Relaxed surfaces of Rh4Al3Mo23 (P4/mmm)

Miller indices refer to the conventional cell with roughly a = 3.1 Å, c = 93.2 Å. A slab's termination, or an adsorbate's site, needn't be the most stable one. Unless it was free, the lattice is the bulk crystal's, which may come from another functional.

A (001) slab with Rh beyond the crystal's formula (Al6Mo46Rh9), relaxed in r2SCAN:
61
Lattice="3.1272 0 0 0 3.1272 0 0 0 107.6984" pbc="T T F"
Rh 0 0 7.534
Mo 1.564 1.564 8.83
Mo 0 0 10.412
Mo 1.564 1.564 11.971
Mo 0 0 13.589
Mo 1.564 1.564 15.148
Mo 0 0 16.745
Mo 1.564 1.564 18.314
Mo 0 0 19.912
Mo 1.564 1.564 21.484
Mo 0 0 23.077
Mo 1.564 1.564 24.651
Mo 0 0 26.243
Mo 1.564 1.564 27.818
Mo 0 0 29.409
Mo 1.564 1.564 30.983
Mo 0 0 32.576
Mo 1.564 1.564 34.147
Mo 0 0 35.743
Mo 1.564 1.564 37.31
Mo 0 0 38.909
Mo 1.564 1.564 40.481
Mo 0 0 42.069
Mo 1.564 1.564 43.564
Rh 0 0 45.212
Al 1.564 1.564 46.643
Rh 0 0 48.089
Al 1.564 1.564 49.525
Rh 0 0 50.968
Al 1.564 1.564 52.408
Rh 0 0 53.849
Al 1.564 1.564 55.291
Rh 0 0 56.731
Al 1.564 1.564 58.174
Rh 0 0 59.609
Al 1.564 1.564 61.055
Rh 0 0 62.487
Mo 1.564 1.564 64.134
Mo 0 0 65.629
Mo 1.564 1.564 67.217
Mo 0 0 68.79
Mo 1.564 1.564 70.388
Mo 0 0 71.955
Mo 1.564 1.564 73.551
Mo 0 0 75.122
Mo 1.564 1.564 76.716
Mo 0 0 78.29
Mo 1.564 1.564 79.88
Mo 0 0 81.455
Mo 1.564 1.564 83.048
Mo 0 0 84.622
Mo 1.564 1.564 86.214
Mo 0 0 87.786
Mo 1.564 1.564 89.384
Mo 0 0 90.953
Mo 1.564 1.564 92.55
Mo 0 0 94.109
Mo 1.564 1.564 95.727
Mo 0 0 97.286
Mo 1.564 1.564 98.868
Rh 0 0 100.164

A (001) slab with Mo2 beyond the crystal's formula (Al12Mo94Rh16), relaxed in r2SCAN:
122
Lattice="3.1272 0 0 0 6.2545 0 0 0 107.6984" pbc="T T F"
Mo 0 3.127 7.445
Rh 0 0 7.476
Mo 1.564 1.617 8.772
Mo 1.564 4.637 8.772
Mo 0 0 10.395
Mo 0 3.127 10.441
Mo 1.564 1.558 11.955
Mo 1.564 4.696 11.955
Mo 0 0 13.577
Mo 0 3.127 13.582
Mo 1.564 1.564 15.131
Mo 1.564 4.69 15.131
Mo 0 0 16.738
Mo 0 3.127 16.735
Mo 1.564 1.563 18.304
Mo 1.564 4.691 18.304
Mo 0 0 19.903
Mo 0 3.127 19.901
Mo 1.564 1.564 21.472
Mo 1.564 4.691 21.472
Mo 0 0 23.066
Mo 0 3.127 23.066
Mo 1.564 1.564 24.641
Mo 1.564 4.691 24.641
Mo 0 0 26.234
Mo 0 3.127 26.233
Mo 1.564 1.564 27.81
Mo 1.564 4.691 27.81
Mo 0 0 29.398
Mo 0 3.127 29.399
Mo 1.564 1.564 30.975
Mo 1.564 4.691 30.975
Mo 0 0 32.567
Mo 0 3.127 32.568
Mo 1.564 1.564 34.141
Mo 1.564 4.691 34.141
Mo 0 0 35.735
Mo 0 3.127 35.735
Mo 1.564 1.564 37.304
Mo 1.564 4.691 37.304
Mo 0 0 38.902
Mo 0 3.127 38.902
Mo 1.564 1.564 40.476
Mo 1.564 4.691 40.476
Mo 0 0 42.064
Mo 0 3.127 42.064
Mo 1.564 1.564 43.56
Mo 1.564 4.691 43.56
Rh 0 0 45.207
Rh 0 3.127 45.207
Al 1.564 1.564 46.64
Al 1.564 4.691 46.64
Rh 0 0 48.086
Rh 0 3.127 48.086
Al 1.564 1.564 49.523
Al 1.564 4.691 49.523
Rh 0 0 50.966
Rh 0 3.127 50.966
Al 1.564 1.564 52.407
Al 1.564 4.691 52.407
Rh 0 0 53.849
Rh 0 3.127 53.849
Al 1.564 1.564 55.291
Al 1.564 4.691 55.291
Rh 0 0 56.732
Rh 0 3.127 56.732
Al 1.564 1.564 58.176
Al 1.564 4.691 58.176
Rh 0 0 59.612
Rh 0 3.127 59.612
Al 1.564 1.564 61.059
Al 1.564 4.691 61.059
Rh 0 0 62.491
Rh 0 3.127 62.491
Mo 1.564 1.564 64.139
Mo 1.564 4.691 64.139
Mo 0 0 65.634
Mo 0 3.127 65.635
Mo 1.564 1.564 67.222
Mo 1.564 4.691 67.222
Mo 0 0 68.796
Mo 0 3.127 68.796
Mo 1.564 1.564 70.394
Mo 1.564 4.691 70.394
Mo 0 0 71.963
Mo 0 3.127 71.963
Mo 1.564 1.563 73.557
Mo 1.564 4.691 73.557
Mo 0 0 75.13
Mo 0 3.127 75.131
Mo 1.564 1.564 76.723
Mo 1.564 4.691 76.723
Mo 0 0 78.299
Mo 0 3.127 78.3
Mo 1.564 1.564 79.888
Mo 1.564 4.691 79.888
Mo 0 0 81.465
Mo 0 3.127 81.465
Mo 1.564 1.563 83.057
Mo 1.564 4.691 83.057
Mo 0 0 84.632
Mo 0 3.127 84.632
Mo 1.564 1.564 86.227
Mo 1.564 4.691 86.227
Mo 0 0 87.797
Mo 0 3.127 87.795
Mo 1.564 1.564 89.395
Mo 1.564 4.69 89.395
Mo 0 0 90.963
Mo 0 3.127 90.96
Mo 1.564 1.563 92.567
Mo 1.564 4.691 92.567
Mo 0 0 94.117
Mo 0 3.127 94.121
Mo 1.564 1.569 95.744
Mo 1.564 4.685 95.744
Mo 0 0 97.257
Mo 0 3.127 97.304
Mo 1.564 1.51 98.926
Mo 1.564 4.744 98.926
Rh 0 3.127 100.222
Mo 0 0 100.253

A (001) slab with Al3Mo21Rh4 beyond the crystal's formula (Al24Mo182Rh32), relaxed in r2SCAN:
238
Lattice="3.1272 0 0 0 6.2545 0 0 0 197.5866" pbc="T T F"
Mo 1.564 1.564 7.45
Rh 1.564 4.691 7.481
Mo 0 0.053 8.776
Mo 0 3.074 8.776
Mo 1.564 1.564 10.446
Mo 1.564 4.691 10.4
Mo 0 3.133 11.958
Mo 0 6.249 11.958
Mo 1.564 1.564 13.586
Mo 1.564 4.691 13.582
Mo 0 0.001 15.133
Mo 0 3.127 15.133
Mo 1.564 1.564 16.74
Mo 1.564 4.691 16.743
Mo 0 -0.001 18.306
Mo 0 3.128 18.306
Mo 1.564 1.564 19.904
Mo 1.564 4.691 19.906
Mo 0 0 21.474
Mo 0 3.127 21.474
Mo 1.564 1.564 23.069
Mo 1.564 4.691 23.069
Mo 0 0 24.644
Mo 0 3.127 24.644
Mo 1.564 1.564 26.234
Mo 1.564 4.691 26.234
Mo 0 0 27.812
Mo 0 3.127 27.812
Mo 1.564 1.564 29.397
Mo 1.564 4.691 29.396
Mo 0 0 30.981
Mo 0 3.127 30.981
Mo 1.564 1.564 32.561
Mo 1.564 4.691 32.559
Mo 0 0 34.15
Mo 0 3.127 34.15
Mo 1.564 1.564 35.721
Mo 1.564 4.691 35.721
Mo 0 0 37.316
Mo 0 3.127 37.316
Mo 1.564 1.564 38.892
Mo 1.564 4.691 38.893
Mo 0 0 40.478
Mo 0 3.127 40.478
Mo 1.564 1.564 41.974
Mo 1.564 4.691 41.974
Rh 0 0 43.619
Rh 0 3.127 43.619
Al 1.564 1.564 45.052
Al 1.564 4.691 45.052
Rh 0 0 46.497
Rh 0 3.127 46.497
Al 1.564 1.564 47.934
Al 1.564 4.691 47.934
Rh 0 0 49.376
Rh 0 3.127 49.376
Al 1.564 1.564 50.817
Al 1.564 4.691 50.817
Rh 0 0 52.258
Rh 0 3.127 52.258
Al 1.564 1.564 53.7
Al 1.564 4.691 53.7
Rh 0 0 55.14
Rh 0 3.127 55.14
Al 1.564 1.564 56.583
Al 1.564 4.691 56.583
Rh 0 0 58.019
Rh 0 3.127 58.019
Al 1.564 1.564 59.464
Al 1.564 4.691 59.464
Rh 0 0 60.896
Rh 0 3.127 60.896
Mo 1.564 1.564 62.542
Mo 1.564 4.691 62.542
Mo 0 0 64.037
Mo 0 3.127 64.037
Mo 1.564 1.564 65.624
Mo 1.564 4.691 65.624
Mo 0 0 67.197
Mo 0 3.127 67.197
Mo 1.564 1.564 68.794
Mo 1.564 4.691 68.794
Mo 0 0 70.363
Mo 0 3.127 70.363
Mo 1.564 1.564 71.955
Mo 1.564 4.691 71.955
Mo 0 0 73.529
Mo 0 3.127 73.529
Mo 1.564 1.564 75.118
Mo 1.564 4.691 75.118
Mo 0 0 76.696
Mo 0 3.127 76.696
Mo 1.564 1.564 78.281
Mo 1.564 4.691 78.281
Mo 0 0 79.863
Mo 0 3.127 79.863
Mo 1.564 1.564 81.446
Mo 1.564 4.691 81.446
Mo 0 0 83.029
Mo 0 3.127 83.029
Mo 1.564 1.564 84.609
Mo 1.564 4.691 84.609
Mo 0 0 86.196
Mo 0 3.127 86.196
Mo 1.564 1.564 87.772
Mo 1.564 4.691 87.772
Mo 0 0 89.363
Mo 0 3.127 89.363
Mo 1.564 1.564 90.933
Mo 1.564 4.691 90.933
Mo 0 0 92.527
Mo 0 3.127 92.527
Mo 1.564 1.564 94.097
Mo 1.564 4.691 94.097
Mo 0 0 95.694
Mo 0 3.127 95.694
Mo 1.564 1.564 97.179
Mo 1.564 4.691 97.179
Rh 0 0 98.793
Rh 0 3.127 98.793
Mo 1.564 1.564 100.407
Mo 1.564 4.691 100.407
Mo 0 0 101.892
Mo 0 3.127 101.892
Mo 1.564 1.564 103.49
Mo 1.564 4.691 103.49
Mo 0 0 105.059
Mo 0 3.127 105.059
Mo 1.564 1.564 106.654
Mo 1.564 4.691 106.654
Mo 0 0 108.224
Mo 0 3.127 108.224
Mo 1.564 1.564 109.815
Mo 1.564 4.691 109.815
Mo 0 0 111.391
Mo 0 3.127 111.391
Mo 1.564 1.564 112.978
Mo 1.564 4.691 112.978
Mo 0 0 114.557
Mo 0 3.127 114.557
Mo 1.564 1.564 116.141
Mo 1.564 4.691 116.141
Mo 0 0 117.724
Mo 0 3.127 117.724
Mo 1.564 1.564 119.306
Mo 1.564 4.691 119.306
Mo 0 0 120.89
Mo 0 3.127 120.89
Mo 1.564 1.564 122.469
Mo 1.564 4.691 122.469
Mo 0 0 124.057
Mo 0 3.127 124.057
Mo 1.564 1.564 125.631
Mo 1.564 4.691 125.631
Mo 0 0 127.224
Mo 0 3.127 127.224
Mo 1.564 1.564 128.792
Mo 1.564 4.691 128.792
Mo 0 0 130.389
Mo 0 3.127 130.389
Mo 1.564 1.564 131.963
Mo 1.564 4.691 131.963
Mo 0 0 133.55
Mo 0 3.127 133.55
Mo 1.564 1.564 135.045
Mo 1.564 4.691 135.045
Rh 0 0 136.691
Rh 0 3.127 136.691
Al 1.564 1.564 138.122
Al 1.564 4.691 138.122
Rh 0 0 139.568
Rh 0 3.127 139.568
Al 1.564 1.564 141.004
Al 1.564 4.691 141.004
Rh 0 0 142.447
Rh 0 3.127 142.447
Al 1.564 1.564 143.887
Al 1.564 4.691 143.887
Rh 0 0 145.328
Rh 0 3.127 145.328
Al 1.564 1.564 146.77
Al 1.564 4.691 146.77
Rh 0 0 148.21
Rh 0 3.127 148.21
Al 1.564 1.564 149.653
Al 1.564 4.691 149.653
Rh 0 0 151.089
Rh 0 3.127 151.089
Al 1.564 1.564 152.534
Al 1.564 4.691 152.535
Rh 0 0 153.967
Rh 0 3.127 153.967
Mo 1.564 1.564 155.612
Mo 1.564 4.691 155.612
Mo 0 0 157.109
Mo 0 3.127 157.109
Mo 1.564 1.564 158.694
Mo 1.564 4.691 158.694
Mo 0 0 160.27
Mo 0 3.127 160.27
Mo 1.564 1.564 161.865
Mo 1.564 4.691 161.865
Mo 0 0 163.437
Mo 0 3.127 163.437
Mo 1.564 1.564 165.026
Mo 1.564 4.691 165.027
Mo 0 0 166.606
Mo 0 3.127 166.606
Mo 1.564 1.564 168.19
Mo 1.564 4.691 168.19
Mo 0 0 169.774
Mo 0 3.127 169.774
Mo 1.564 1.564 171.353
Mo 1.564 4.691 171.352
Mo 0 0 172.943
Mo 0 3.127 172.943
Mo 1.564 1.564 174.518
Mo 1.564 4.691 174.517
Mo 0 0 176.113
Mo 0 3.127 176.113
Mo 1.564 1.564 177.682
Mo 1.564 4.691 177.68
Mo 0 -0.001 179.281
Mo 0 3.128 179.281
Mo 1.564 1.564 180.846
Mo 1.564 4.691 180.844
Mo 0 0.001 182.453
Mo 0 3.127 182.453
Mo 1.564 1.564 184
Mo 1.564 4.691 184.005
Mo 0 3.133 185.629
Mo 0 6.249 185.629
Mo 1.564 1.564 187.14
Mo 1.564 4.691 187.187
Mo 0 0.053 188.811
Mo 0 3.074 188.811
Mo 1.564 1.564 190.137
Rh 1.564 4.691 190.106

A (001) slab with Mo46Rh3 beyond the crystal's formula (Al6Mo92Rh11), relaxed in r2SCAN:
109
Lattice="3.1272 0 0 0 3.1272 0 0 0 183.5331" pbc="T T F"
Rh 0 0 7.567
Mo 1.564 1.564 8.863
Mo 0 0 10.445
Mo 1.564 1.564 12.004
Mo 0 0 13.623
Mo 1.564 1.564 15.182
Mo 0 0 16.779
Mo 1.564 1.564 18.348
Mo 0 0 19.946
Mo 1.564 1.564 21.518
Mo 0 0 23.111
Mo 1.564 1.564 24.686
Mo 0 0 26.278
Mo 1.564 1.564 27.854
Mo 0 0 29.444
Mo 1.564 1.564 31.019
Mo 0 0 32.612
Mo 1.564 1.564 34.185
Mo 0 0 35.78
Mo 1.564 1.564 37.349
Mo 0 0 38.945
Mo 1.564 1.564 40.515
Mo 0 0 42.114
Mo 1.564 1.564 43.599
Rh 0 0 45.217
Mo 1.564 1.564 46.83
Mo 0 0 48.316
Mo 1.564 1.564 49.914
Mo 0 0 51.485
Mo 1.564 1.564 53.079
Mo 0 0 54.651
Mo 1.564 1.564 56.242
Mo 0 0 57.819
Mo 1.564 1.564 59.406
Mo 0 0 60.986
Mo 1.564 1.564 62.571
Mo 0 0 64.154
Mo 1.564 1.564 65.737
Mo 0 0 67.322
Mo 1.564 1.564 68.901
Mo 0 0 70.49
Mo 1.564 1.564 72.065
Mo 0 0 73.658
Mo 1.564 1.564 75.227
Mo 0 0 76.824
Mo 1.564 1.564 78.398
Mo 0 0 79.985
Mo 1.564 1.564 81.481
Rh 0 0 83.126
Al 1.564 1.564 84.558
Rh 0 0 86.005
Al 1.564 1.564 87.441
Rh 0 0 88.884
Al 1.564 1.564 90.325
Rh 0 0 91.767
Al 1.564 1.564 93.209
Rh 0 0 94.649
Al 1.564 1.564 96.092
Rh 0 0 97.528
Al 1.564 1.564 98.975
Rh 0 0 100.407
Mo 1.564 1.564 102.052
Mo 0 0 103.548
Mo 1.564 1.564 105.135
Mo 0 0 106.709
Mo 1.564 1.564 108.306
Mo 0 0 109.875
Mo 1.564 1.564 111.469
Mo 0 0 113.043
Mo 1.564 1.564 114.632
Mo 0 0 116.211
Mo 1.564 1.564 117.797
Mo 0 0 119.379
Mo 1.564 1.564 120.963
Mo 0 0 122.547
Mo 1.564 1.564 124.127
Mo 0 0 125.714
Mo 1.564 1.564 127.291
Mo 0 0 128.883
Mo 1.564 1.564 130.454
Mo 0 0 132.049
Mo 1.564 1.564 133.619
Mo 0 0 135.217
Mo 1.564 1.564 136.703
Rh 0 0 138.316
Mo 1.564 1.564 139.934
Mo 0 0 141.419
Mo 1.564 1.564 143.019
Mo 0 0 144.588
Mo 1.564 1.564 146.185
Mo 0 0 147.754
Mo 1.564 1.564 149.348
Mo 0 0 150.922
Mo 1.564 1.564 152.514
Mo 0 0 154.089
Mo 1.564 1.564 155.679
Mo 0 0 157.255
Mo 1.564 1.564 158.847
Mo 0 0 160.422
Mo 1.564 1.564 162.015
Mo 0 0 163.587
Mo 1.564 1.564 165.185
Mo 0 0 166.755
Mo 1.564 1.564 168.351
Mo 0 0 169.911
Mo 1.564 1.564 171.529
Mo 0 0 173.088
Mo 1.564 1.564 174.67
Rh 0 0 175.966

A (001) slab with Al2Mo46Rh3 beyond the crystal's formula (Al8Mo92Rh11), relaxed in r2SCAN:
111
Lattice="3.1272 0 0 0 3.1272 0 0 0 186.3959" pbc="T T F"
Al 1.564 1.564 7.458
Rh 0 0 8.557
Mo 1.564 1.564 10.387
Mo 0 0 11.854
Mo 1.564 1.564 13.45
Mo 0 0 15.015
Mo 1.564 1.564 16.618
Mo 0 0 18.184
Mo 1.564 1.564 19.781
Mo 0 0 21.353
Mo 1.564 1.564 22.945
Mo 0 0 24.522
Mo 1.564 1.564 26.109
Mo 0 0 27.691
Mo 1.564 1.564 29.276
Mo 0 0 30.86
Mo 1.564 1.564 32.442
Mo 0 0 34.029
Mo 1.564 1.564 35.607
Mo 0 0 37.198
Mo 1.564 1.564 38.77
Mo 0 0 40.365
Mo 1.564 1.564 41.937
Mo 0 0 43.535
Mo 1.564 1.564 45.021
Rh 0 0 46.638
Mo 1.564 1.564 48.254
Mo 0 0 49.74
Mo 1.564 1.564 51.339
Mo 0 0 52.91
Mo 1.564 1.564 54.505
Mo 0 0 56.076
Mo 1.564 1.564 57.668
Mo 0 0 59.245
Mo 1.564 1.564 60.834
Mo 0 0 62.414
Mo 1.564 1.564 63.998
Mo 0 0 65.583
Mo 1.564 1.564 67.165
Mo 0 0 68.75
Mo 1.564 1.564 70.33
Mo 0 0 71.919
Mo 1.564 1.564 73.494
Mo 0 0 75.087
Mo 1.564 1.564 76.656
Mo 0 0 78.254
Mo 1.564 1.564 79.828
Mo 0 0 81.415
Mo 1.564 1.564 82.91
Rh 0 0 84.558
Al 1.564 1.564 85.99
Rh 0 0 87.436
Al 1.564 1.564 88.872
Rh 0 0 90.315
Al 1.564 1.564 91.756
Rh 0 0 93.198
Al 1.564 1.564 94.64
Rh 0 0 96.08
Al 1.564 1.564 97.524
Rh 0 0 98.96
Al 1.564 1.564 100.406
Rh 0 0 101.838
Mo 1.564 1.564 103.485
Mo 0 0 104.981
Mo 1.564 1.564 106.568
Mo 0 0 108.142
Mo 1.564 1.564 109.739
Mo 0 0 111.309
Mo 1.564 1.564 112.902
Mo 0 0 114.477
Mo 1.564 1.564 116.066
Mo 0 0 117.646
Mo 1.564 1.564 119.231
Mo 0 0 120.813
Mo 1.564 1.564 122.397
Mo 0 0 123.982
Mo 1.564 1.564 125.562
Mo 0 0 127.15
Mo 1.564 1.564 128.728
Mo 0 0 130.319
Mo 1.564 1.564 131.891
Mo 0 0 133.486
Mo 1.564 1.564 135.057
Mo 0 0 136.656
Mo 1.564 1.564 138.142
Rh 0 0 139.758
Mo 1.564 1.564 141.374
Mo 0 0 142.861
Mo 1.564 1.564 144.459
Mo 0 0 146.03
Mo 1.564 1.564 147.626
Mo 0 0 149.198
Mo 1.564 1.564 150.789
Mo 0 0 152.367
Mo 1.564 1.564 153.954
Mo 0 0 155.536
Mo 1.564 1.564 157.12
Mo 0 0 158.705
Mo 1.564 1.564 160.286
Mo 0 0 161.874
Mo 1.564 1.564 163.451
Mo 0 0 165.043
Mo 1.564 1.564 166.615
Mo 0 0 168.211
Mo 1.564 1.564 169.777
Mo 0 0 171.381
Mo 1.564 1.564 172.946
Mo 0 0 174.542
Mo 1.564 1.564 176.009
Rh 0 0 177.839
Al 1.564 1.564 178.938

A (001) slab with Mo46Rh beyond the crystal's formula (Al6Mo92Rh9), relaxed in r2SCAN:
107
Lattice="3.1272 0 0 0 3.1272 0 0 0 180.2347" pbc="T T F"
Mo 1.564 1.564 7.363
Mo 0 0 8.749
Mo 1.564 1.564 10.394
Mo 0 0 11.939
Mo 1.564 1.564 13.55
Mo 0 0 15.106
Mo 1.564 1.564 16.71
Mo 0 0 18.28
Mo 1.564 1.564 19.875
Mo 0 0 21.447
Mo 1.564 1.564 23.037
Mo 0 0 24.617
Mo 1.564 1.564 26.203
Mo 0 0 27.786
Mo 1.564 1.564 29.367
Mo 0 0 30.954
Mo 1.564 1.564 32.533
Mo 0 0 34.123
Mo 1.564 1.564 35.695
Mo 0 0 37.29
Mo 1.564 1.564 38.861
Mo 0 0 40.459
Mo 1.564 1.564 41.945
Rh 0 0 43.561
Mo 1.564 1.564 45.177
Mo 0 0 46.663
Mo 1.564 1.564 48.261
Mo 0 0 49.832
Mo 1.564 1.564 51.427
Mo 0 0 52.998
Mo 1.564 1.564 54.59
Mo 0 0 56.167
Mo 1.564 1.564 57.755
Mo 0 0 59.335
Mo 1.564 1.564 60.919
Mo 0 0 62.503
Mo 1.564 1.564 64.085
Mo 0 0 65.671
Mo 1.564 1.564 67.25
Mo 0 0 68.839
Mo 1.564 1.564 70.414
Mo 0 0 72.007
Mo 1.564 1.564 73.576
Mo 0 0 75.174
Mo 1.564 1.564 76.748
Mo 0 0 78.335
Mo 1.564 1.564 79.831
Rh 0 0 81.478
Al 1.564 1.564 82.91
Rh 0 0 84.356
Al 1.564 1.564 85.792
Rh 0 0 87.235
Al 1.564 1.564 88.675
Rh 0 0 90.117
Al 1.564 1.564 91.559
Rh 0 0 93
Al 1.564 1.564 94.443
Rh 0 0 95.879
Al 1.564 1.564 97.325
Rh 0 0 98.757
Mo 1.564 1.564 100.404
Mo 0 0 101.899
Mo 1.564 1.564 103.487
Mo 0 0 105.061
Mo 1.564 1.564 106.658
Mo 0 0 108.227
Mo 1.564 1.564 109.821
Mo 0 0 111.396
Mo 1.564 1.564 112.985
Mo 0 0 114.564
Mo 1.564 1.564 116.149
Mo 0 0 117.732
Mo 1.564 1.564 119.316
Mo 0 0 120.9
Mo 1.564 1.564 122.48
Mo 0 0 124.068
Mo 1.564 1.564 125.645
Mo 0 0 127.237
Mo 1.564 1.564 128.808
Mo 0 0 130.403
Mo 1.564 1.564 131.974
Mo 0 0 133.572
Mo 1.564 1.564 135.058
Rh 0 0 136.674
Mo 1.564 1.564 138.29
Mo 0 0 139.776
Mo 1.564 1.564 141.374
Mo 0 0 142.944
Mo 1.564 1.564 144.54
Mo 0 0 146.112
Mo 1.564 1.564 147.702
Mo 0 0 149.281
Mo 1.564 1.564 150.867
Mo 0 0 152.449
Mo 1.564 1.564 154.032
Mo 0 0 155.618
Mo 1.564 1.564 157.198
Mo 0 0 158.787
Mo 1.564 1.564 160.36
Mo 0 0 161.955
Mo 1.564 1.564 163.525
Mo 0 0 165.128
Mo 1.564 1.564 166.685
Mo 0 0 168.295
Mo 1.564 1.564 169.84
Mo 0 0 171.485
Mo 1.564 1.564 172.872

A (001) slab with Al3Mo17Rh4 beyond the crystal's formula (Al24Mo178Rh32), relaxed in r2SCAN:
234
Lattice="3.1272 0 0 0 6.2545 0 0 0 194.6162" pbc="T T F"
Mo 0 0 7.482
Rh 0 3.127 7.515
Mo 1.564 1.51 8.809
Mo 1.564 4.745 8.809
Mo 0 3.127 10.432
Mo 0 0 10.478
Mo 1.564 1.569 11.992
Mo 1.564 4.685 11.992
Mo 0 0 13.619
Mo 0 3.127 13.614
Mo 1.564 1.563 15.168
Mo 1.564 4.691 15.168
Mo 0 0 16.773
Mo 0 3.127 16.776
Mo 1.564 1.564 18.341
Mo 1.564 4.69 18.341
Mo 0 0 19.939
Mo 0 3.127 19.941
Mo 1.564 1.564 21.51
Mo 1.564 4.691 21.51
Mo 0 0 23.105
Mo 0 3.127 23.105
Mo 1.564 1.563 24.68
Mo 1.564 4.691 24.68
Mo 0 0 26.272
Mo 0 3.127 26.272
Mo 1.564 1.564 27.846
Mo 1.564 4.691 27.846
Mo 0 0 29.441
Mo 0 3.127 29.44
Mo 1.564 1.564 31.013
Mo 1.564 4.691 31.013
Mo 0 0 32.61
Mo 0 3.127 32.608
Mo 1.564 1.563 34.177
Mo 1.564 4.691 34.177
Mo 0 0 35.776
Mo 0 3.127 35.776
Mo 1.564 1.564 37.351
Mo 1.564 4.691 37.351
Mo 0 0 38.939
Mo 0 3.127 38.939
Mo 1.564 1.564 40.435
Mo 1.564 4.691 40.435
Rh 0 0 42.085
Rh 0 3.127 42.086
Al 1.564 1.564 43.517
Al 1.564 4.691 43.517
Rh 0 0 44.965
Rh 0 3.127 44.965
Al 1.564 1.564 46.402
Al 1.564 4.691 46.402
Rh 0 0 47.846
Rh 0 3.127 47.846
Al 1.564 1.564 49.287
Al 1.564 4.691 49.287
Rh 0 0 50.73
Rh 0 3.127 50.73
Al 1.564 1.564 52.173
Al 1.564 4.691 52.173
Rh 0 0 53.614
Rh 0 3.127 53.614
Al 1.564 1.564 55.058
Al 1.564 4.691 55.058
Rh 0 0 56.496
Rh 0 3.127 56.495
Al 1.564 1.564 57.943
Al 1.564 4.691 57.943
Rh 0 0 59.375
Rh 0 3.127 59.375
Mo 1.564 1.564 61.024
Mo 1.564 4.691 61.024
Mo 0 0 62.52
Mo 0 3.127 62.52
Mo 1.564 1.564 64.108
Mo 1.564 4.691 64.108
Mo 0 0 65.683
Mo 0 3.127 65.683
Mo 1.564 1.564 67.281
Mo 1.564 4.691 67.281
Mo 0 0 68.851
Mo 0 3.127 68.851
Mo 1.564 1.564 70.445
Mo 1.564 4.691 70.445
Mo 0 0 72.02
Mo 0 3.127 72.02
Mo 1.564 1.564 73.61
Mo 1.564 4.691 73.61
Mo 0 0 75.19
Mo 0 3.127 75.19
Mo 1.564 1.564 76.776
Mo 1.564 4.691 76.776
Mo 0 0 78.358
Mo 0 3.127 78.358
Mo 1.564 1.564 79.943
Mo 1.564 4.691 79.943
Mo 0 0 81.528
Mo 0 3.127 81.528
Mo 1.564 1.564 83.109
Mo 1.564 4.691 83.109
Mo 0 0 84.697
Mo 0 3.127 84.697
Mo 1.564 1.564 86.275
Mo 1.564 4.691 86.275
Mo 0 0 87.867
Mo 0 3.127 87.867
Mo 1.564 1.564 89.439
Mo 1.564 4.691 89.439
Mo 0 0 91.035
Mo 0 3.127 91.035
Mo 1.564 1.564 92.606
Mo 1.564 4.691 92.606
Mo 0 0 94.205
Mo 0 3.127 94.205
Mo 1.564 1.564 95.691
Mo 1.564 4.691 95.691
Rh 0 0 97.308
Rh 0 3.127 97.308
Mo 1.564 1.564 98.925
Mo 1.564 4.691 98.925
Mo 0 0 100.412
Mo 0 3.127 100.412
Mo 1.564 1.564 102.011
Mo 1.564 4.691 102.011
Mo 0 0 103.582
Mo 0 3.127 103.582
Mo 1.564 1.564 105.178
Mo 1.564 4.691 105.178
Mo 0 0 106.749
Mo 0 3.127 106.749
Mo 1.564 1.564 108.342
Mo 1.564 4.691 108.342
Mo 0 0 109.919
Mo 0 3.127 109.919
Mo 1.564 1.564 111.508
Mo 1.564 4.691 111.508
Mo 0 0 113.088
Mo 0 3.127 113.088
Mo 1.564 1.564 114.673
Mo 1.564 4.691 114.673
Mo 0 0 116.258
Mo 0 3.127 116.258
Mo 1.564 1.564 117.841
Mo 1.564 4.691 117.841
Mo 0 0 119.427
Mo 0 3.127 119.427
Mo 1.564 1.564 121.006
Mo 1.564 4.691 121.006
Mo 0 0 122.596
Mo 0 3.127 122.596
Mo 1.564 1.564 124.171
Mo 1.564 4.691 124.171
Mo 0 0 125.766
Mo 0 3.127 125.766
Mo 1.564 1.564 127.335
Mo 1.564 4.691 127.335
Mo 0 0 128.933
Mo 0 3.127 128.933
Mo 1.564 1.564 130.508
Mo 1.564 4.691 130.508
Mo 0 0 132.096
Mo 0 3.127 132.096
Mo 1.564 1.564 133.592
Mo 1.564 4.691 133.592
Rh 0 0 135.241
Rh 0 3.127 135.241
Al 1.564 1.564 136.674
Al 1.564 4.691 136.674
Rh 0 0 138.121
Rh 0 3.127 138.121
Al 1.564 1.564 139.558
Al 1.564 4.691 139.558
Rh 0 0 141.002
Rh 0 3.127 141.002
Al 1.564 1.564 142.443
Al 1.564 4.691 142.443
Rh 0 0 143.886
Rh 0 3.127 143.886
Al 1.564 1.564 145.329
Al 1.564 4.691 145.329
Rh 0 0 146.77
Rh 0 3.127 146.77
Al 1.564 1.564 148.214
Al 1.564 4.691 148.214
Rh 0 0 149.651
Rh 0 3.127 149.651
Al 1.564 1.564 151.099
Al 1.564 4.691 151.099
Rh 0 0 152.531
Rh 0 3.127 152.531
Mo 1.564 1.563 154.182
Mo 1.564 4.691 154.182
Mo 0 0 155.677
Mo 0 3.127 155.677
Mo 1.564 1.564 157.266
Mo 1.564 4.691 157.266
Mo 0 0 158.84
Mo 0 3.127 158.84
Mo 1.564 1.564 160.439
Mo 1.564 4.691 160.439
Mo 0 0 162.008
Mo 0 3.127 162.007
Mo 1.564 1.564 163.603
Mo 1.564 4.691 163.603
Mo 0 0 165.176
Mo 0 3.127 165.176
Mo 1.564 1.564 166.77
Mo 1.564 4.691 166.77
Mo 0 0 168.344
Mo 0 3.127 168.344
Mo 1.564 1.564 169.937
Mo 1.564 4.691 169.937
Mo 0 0 171.511
Mo 0 3.127 171.511
Mo 1.564 1.564 173.106
Mo 1.564 4.691 173.106
Mo 0 0 174.676
Mo 0 3.127 174.678
Mo 1.564 1.563 176.275
Mo 1.564 4.691 176.275
Mo 0 0 177.84
Mo 0 3.127 177.843
Mo 1.564 1.564 179.448
Mo 1.564 4.69 179.448
Mo 0 0 181.002
Mo 0 3.127 180.998
Mo 1.564 1.558 182.624
Mo 1.564 4.696 182.624
Mo 0 3.127 184.138
Mo 0 0 184.185
Mo 1.564 1.617 185.807
Mo 1.564 4.637 185.807
Rh 0 0 187.101
Mo 0 3.127 187.135
